Relaxed structures from a DFT study of GeH4 adsorbed on amorphous SiO2 with 4.1 OH per nm²

They can include metastable forms and reference structures, such as a clean host or a free molecule. Learned potentials proposed many of the starting structures, and made any amorphous part.

A slab (GeH16O60Si29), relaxed in r2SCAN+rVV10 with the first 34 atoms held:
106
Lattice="12.0481 0 0 -0.1842 12.0409 0 0 0 28" pbc="T T F"
H 6.495 8.504 5
H 1.397 2.37 5.221
H 5.891 4.253 5.189
H 11.44 11.547 5.236
O 0.269 11.591 5.618
O 0.771 2.226 5.933
O 8.161 3.645 6.092
H 10.633 4.226 6.212
Si 6.606 3.958 6.436
Si 6.571 8.685 6.449
Si 0.771 0.764 6.654
O 7.192 10.182 6.744
H 2.94 4.14 6.884
Si 9.444 3.98 7.027
O 5.941 2.668 7.147
O 7.549 7.546 7.092
O 5.076 8.57 7.086
O 2.237 0.405 7.21
O 6.488 5.182 7.481
O 9.145 0.083 7.704
O 11.695 0.874 7.784
O 9.067 5.368 7.81
O 3.884 10.753 7.875
O 9.703 2.679 7.951
Si 7.654 6.183 7.968
Si 7.948 10.878 8
Si 3.326 0.06 8.346
Si 10.2 1.178 8.301
Si 4.285 9.267 8.312
O 8.806 9.659 8.647
O 2.967 8.441 8.835
O 6.863 11.426 9.101
O 5.329 9.28 9.562
O 2.308 11.819 9.685
Si 3.018 4.294 8.328
O 3.019 5.891 8.449
O 4.471 1.164 8.66
Si 5.368 2.514 8.67
O 4.386 3.747 8.988
O 1.81 3.595 9.155
O 7.323 6.419 9.537
Si 2.853 7.016 9.564
O 6.53 2.623 9.81
O 10.353 1.097 9.902
Si 9.197 9.474 10.215
O 1.407 6.774 10.263
O 11.732 3.279 10.549
O 10.682 9.999 10.5
O 4.136 7.025 10.57
Si 1.3 3.309 10.668
O 9.002 7.961 10.716
Si 7.107 11.491 10.704
O 9.042 3.181 10.777
Si 10.453 2.366 10.913
Si 4.961 8.397 10.909
O 7.965 0.861 11.036
Si 7.609 2.435 11.012
Si 7.658 7.082 10.966
Si 2.014 0.28 11.143
O 8.179 10.361 11.103
O 1.949 1.913 11.217
O 0.34 11.778 11.38
O 6.407 7.993 11.491
O 1.696 4.569 11.645
Si 1.182 6.118 11.733
O 5.864 11.319 11.725
O 3.966 9.251 11.848
Si 11.424 10.574 11.814
O 7.948 6.05 12.17
O 11.722 6.136 12.346
O 2.774 11.622 12.266
O 10.728 1.832 12.404
O 0.215 9.308 12.37
O 7.132 2.758 12.524
O 1.967 7.183 12.692
O 10.364 11.222 12.883
Si 3.375 10.274 12.954
H 4.769 5.627 13.131
Si 1.175 8.453 13.363
Si 5.956 11.272 13.377
Si 10.307 0.702 13.471
H 8.017 10.404 13.473
Si 8.252 6.451 13.729
O 8.75 0.939 13.812
Si 11.212 6.594 13.839
O 9.719 7.172 13.761
O 6.231 0.722 13.949
Si 7.384 1.849 13.876
O 2.279 9.503 13.878
O 7.141 10.257 13.851
O 4.579 10.665 13.938
H 7.039 8.332 14.132
O 7.128 7.396 14.372
O 0.169 7.742 14.425
O 8.356 5.098 14.626
Ge 4.269 5.763 14.562
H 2.925 5.039 14.675
O 11.267 0.952 14.75
O 11.128 5.305 14.836
H 9.259 4.91 14.929
H 4.065 7.228 14.911
H 11.885 4.728 14.961
H 7.529 3.696 15.073
O 7.304 2.752 15.187
H 11.194 0.377 15.513
H 5.252 5.121 15.526

A slab (GeH16O60Si29), relaxed in r2SCAN+rVV10 with the first 34 atoms held:
106
Lattice="12.0481 0 0 -0.1842 12.0409 0 0 0 28" pbc="T T F"
H 6.495 8.504 5
H 1.397 2.37 5.221
H 5.891 4.253 5.189
H 11.44 11.547 5.236
O 0.269 11.591 5.618
O 0.771 2.226 5.933
O 8.161 3.645 6.092
H 10.633 4.226 6.212
Si 6.606 3.958 6.436
Si 6.571 8.685 6.449
Si 0.771 0.764 6.654
O 7.192 10.182 6.744
H 2.94 4.14 6.884
Si 9.444 3.98 7.027
O 5.941 2.668 7.147
O 7.549 7.546 7.092
O 5.076 8.57 7.086
O 2.237 0.405 7.21
O 6.488 5.182 7.481
O 9.145 0.083 7.704
O 11.695 0.874 7.784
O 9.067 5.368 7.81
O 3.884 10.753 7.875
O 9.703 2.679 7.951
Si 7.654 6.183 7.968
Si 7.948 10.878 8
Si 3.326 0.06 8.346
Si 10.2 1.178 8.301
Si 4.285 9.267 8.312
O 8.806 9.659 8.647
O 2.967 8.441 8.835
O 6.863 11.426 9.101
O 5.329 9.28 9.562
O 2.308 11.819 9.685
Si 3.016 4.294 8.328
O 3.014 5.89 8.452
O 4.471 1.165 8.66
Si 5.367 2.515 8.671
O 4.384 3.748 8.988
O 1.807 3.591 9.152
O 7.321 6.418 9.536
Si 2.852 7.018 9.565
O 6.525 2.627 9.817
O 10.349 1.094 9.902
Si 9.196 9.471 10.215
O 1.407 6.779 10.268
O 11.726 3.275 10.545
O 10.683 9.991 10.497
O 4.135 7.027 10.569
Si 1.294 3.306 10.663
O 8.998 7.959 10.717
Si 7.106 11.49 10.705
O 9.04 3.179 10.781
Si 10.45 2.362 10.914
Si 4.96 8.399 10.909
O 7.962 0.862 11.035
Si 7.607 2.434 11.017
Si 7.653 7.079 10.967
Si 2.012 0.279 11.142
O 8.181 10.362 11.104
O 1.945 1.913 11.216
O 0.336 11.777 11.37
O 6.404 7.993 11.492
O 1.687 4.567 11.641
Si 1.179 6.119 11.736
O 5.864 11.319 11.727
O 3.964 9.253 11.846
Si 11.431 10.566 11.807
O 7.939 6.044 12.169
O 11.716 6.139 12.341
O 2.766 11.621 12.269
O 10.729 1.825 12.403
O 0.232 9.305 12.356
O 7.138 2.752 12.535
H 4.557 5.233 12.648
O 1.967 7.173 12.702
O 10.378 11.21 12.883
Si 3.37 10.273 12.956
Si 1.176 8.448 13.362
Si 5.954 11.268 13.379
Si 10.315 0.689 13.468
H 8.011 10.394 13.481
H 4.123 2.961 13.572
Si 8.238 6.446 13.73
O 8.755 0.909 13.8
Si 11.2 6.596 13.833
O 9.706 7.169 13.759
Si 7.4 1.832 13.88
Ge 4.218 4.444 13.902
O 2.281 9.495 13.882
O 7.133 10.246 13.852
O 4.574 10.668 13.938
O 6.237 0.716 13.957
H 7.025 8.32 14.136
H 2.867 4.913 14.438
O 7.111 7.384 14.372
O 0.155 7.748 14.418
O 8.352 5.091 14.625
O 11.268 0.949 14.749
O 11.124 5.305 14.828
H 11.875 4.716 14.93
H 9.259 4.908 14.919
H 5.271 4.679 14.969
H 7.56 3.674 15.082
O 7.356 2.725 15.198
H 11.183 0.387 15.52

A slab (GeH16O60Si29), relaxed in r2SCAN+rVV10 with the first 34 atoms held:
106
Lattice="12.0481 0 0 -0.1842 12.0409 0 0 0 28" pbc="T T F"
H 6.495 8.504 5
H 1.397 2.37 5.221
H 5.891 4.253 5.189
H 11.44 11.547 5.236
O 0.269 11.591 5.618
O 0.771 2.226 5.933
O 8.161 3.645 6.092
H 10.633 4.226 6.212
Si 6.606 3.958 6.436
Si 6.571 8.685 6.449
Si 0.771 0.764 6.654
O 7.192 10.182 6.744
H 2.94 4.14 6.884
Si 9.444 3.98 7.027
O 5.941 2.668 7.147
O 7.549 7.546 7.092
O 5.076 8.57 7.086
O 2.237 0.405 7.21
O 6.488 5.182 7.481
O 9.145 0.083 7.704
O 11.695 0.874 7.784
O 9.067 5.368 7.81
O 3.884 10.753 7.875
O 9.703 2.679 7.951
Si 7.654 6.183 7.968
Si 7.948 10.878 8
Si 3.326 0.06 8.346
Si 10.2 1.178 8.301
Si 4.285 9.267 8.312
O 8.806 9.659 8.647
O 2.967 8.441 8.835
O 6.863 11.426 9.101
O 5.329 9.28 9.562
O 2.308 11.819 9.685
Si 3.016 4.295 8.328
O 3.016 5.892 8.455
O 4.471 1.164 8.66
Si 5.366 2.515 8.669
O 4.383 3.746 8.989
O 1.804 3.594 9.147
O 7.323 6.42 9.536
Si 2.854 7.018 9.568
O 6.529 2.624 9.807
O 10.351 1.096 9.902
Si 9.195 9.474 10.216
O 1.409 6.781 10.272
O 11.727 3.279 10.545
O 10.68 9.999 10.505
O 4.136 7.026 10.574
Si 1.295 3.309 10.66
O 9.001 7.961 10.716
Si 7.105 11.492 10.704
O 9.041 3.182 10.776
Si 10.45 2.365 10.913
Si 4.961 8.399 10.91
O 7.963 0.863 11.036
Si 7.607 2.436 11.009
Si 7.657 7.081 10.966
Si 2.01 0.28 11.141
O 8.177 10.362 11.104
O 1.947 1.914 11.208
O 0.335 11.781 11.379
O 6.407 7.995 11.492
O 1.694 4.568 11.638
Si 1.183 6.118 11.739
O 5.861 11.323 11.723
O 3.966 9.255 11.847
Si 11.423 10.575 11.819
O 7.945 6.047 12.168
O 11.72 6.137 12.344
O 2.767 11.622 12.266
O 10.726 1.834 12.405
O 0.22 9.312 12.373
O 7.125 2.762 12.519
O 1.968 7.173 12.707
O 10.362 11.227 12.886
Si 3.37 10.274 12.955
Si 1.173 8.449 13.367
Si 5.95 11.278 13.376
Si 10.298 0.707 13.474
H 8.008 10.405 13.468
H 3.983 3.632 13.567
Si 8.248 6.444 13.729
O 8.74 0.947 13.81
Si 11.208 6.59 13.839
O 9.714 7.167 13.761
O 6.216 0.732 13.945
Si 7.373 1.856 13.873
O 2.281 9.497 13.881
O 7.135 10.267 13.855
O 4.572 10.674 13.937
H 7.029 8.314 14.138
H 2.245 1.952 14.204
O 7.121 7.38 14.376
O 0.161 7.744 14.425
Ge 2.959 3.229 14.613
O 8.363 5.086 14.619
H 1.913 4.347 14.717
O 11.25 0.959 14.759
O 11.132 5.297 14.83
H 11.9 4.727 14.936
H 9.27 4.903 14.916
H 7.532 3.698 15.073
O 7.28 2.759 15.183
H 11.143 0.41 15.537
H 3.609 3.062 15.974

A slab (GeH16O60Si29), relaxed in r2SCAN+rVV10 with the first 34 atoms held:
106
Lattice="12.0481 0 0 -0.1842 12.0409 0 0 0 28" pbc="T T F"
H 6.495 8.504 5
H 1.397 2.37 5.221
H 5.891 4.253 5.189
H 11.44 11.547 5.236
O 0.269 11.591 5.618
O 0.771 2.226 5.933
O 8.161 3.645 6.092
H 10.633 4.226 6.212
Si 6.606 3.958 6.436
Si 6.571 8.685 6.449
Si 0.771 0.764 6.654
O 7.192 10.182 6.744
H 2.94 4.14 6.884
Si 9.444 3.98 7.027
O 5.941 2.668 7.147
O 7.549 7.546 7.092
O 5.076 8.57 7.086
O 2.237 0.405 7.21
O 6.488 5.182 7.481
O 9.145 0.083 7.704
O 11.695 0.874 7.784
O 9.067 5.368 7.81
O 3.884 10.753 7.875
O 9.703 2.679 7.951
Si 7.654 6.183 7.968
Si 7.948 10.878 8
Si 3.326 0.06 8.346
Si 10.2 1.178 8.301
Si 4.285 9.267 8.312
O 8.806 9.659 8.647
O 2.967 8.441 8.835
O 6.863 11.426 9.101
O 5.329 9.28 9.562
O 2.308 11.819 9.685
Si 3.015 4.294 8.328
O 3.013 5.89 8.453
O 4.471 1.165 8.66
Si 5.367 2.516 8.671
O 4.384 3.748 8.988
O 1.806 3.591 9.151
O 7.321 6.418 9.536
Si 2.852 7.018 9.566
O 6.525 2.628 9.818
O 10.349 1.093 9.902
Si 9.196 9.471 10.215
O 1.407 6.78 10.269
O 11.727 3.275 10.546
O 10.684 9.99 10.495
O 4.135 7.027 10.569
Si 1.294 3.305 10.663
O 8.998 7.959 10.717
Si 7.107 11.49 10.705
O 9.041 3.179 10.781
Si 10.45 2.361 10.914
Si 4.96 8.399 10.909
O 7.962 0.862 11.033
Si 7.607 2.434 11.017
Si 7.654 7.079 10.967
Si 2.012 0.279 11.142
O 8.182 10.363 11.103
O 1.946 1.913 11.216
O 0.337 11.777 11.368
O 6.405 7.994 11.491
O 1.687 4.567 11.64
Si 1.18 6.119 11.736
O 5.866 11.319 11.728
O 3.964 9.254 11.847
Si 11.434 10.564 11.804
O 7.939 6.044 12.169
O 11.716 6.139 12.342
O 0.237 9.303 12.35
O 2.766 11.621 12.269
O 10.73 1.823 12.403
O 7.14 2.75 12.536
H 4.562 5.228 12.634
O 1.969 7.171 12.704
O 10.382 11.205 12.883
Si 3.371 10.274 12.956
Si 1.178 8.448 13.361
Si 5.955 11.268 13.381
Si 10.317 0.685 13.466
H 4.103 2.948 13.527
H 8.012 10.396 13.486
Si 8.238 6.446 13.73
O 8.755 0.9 13.794
Si 11.2 6.599 13.833
O 9.705 7.171 13.758
Si 7.405 1.829 13.88
Ge 4.216 4.425 13.877
O 2.282 9.495 13.882
O 7.133 10.245 13.854
O 4.574 10.669 13.938
O 6.238 0.716 13.959
H 7.025 8.321 14.135
H 2.873 4.902 14.425
O 7.111 7.385 14.371
O 0.155 7.752 14.416
O 8.353 5.093 14.626
O 11.267 0.946 14.749
O 11.124 5.31 14.831
H 5.276 4.631 14.945
H 11.876 4.723 14.937
H 9.261 4.912 14.922
H 7.57 3.671 15.081
O 7.373 2.721 15.199
H 11.185 0.38 15.518
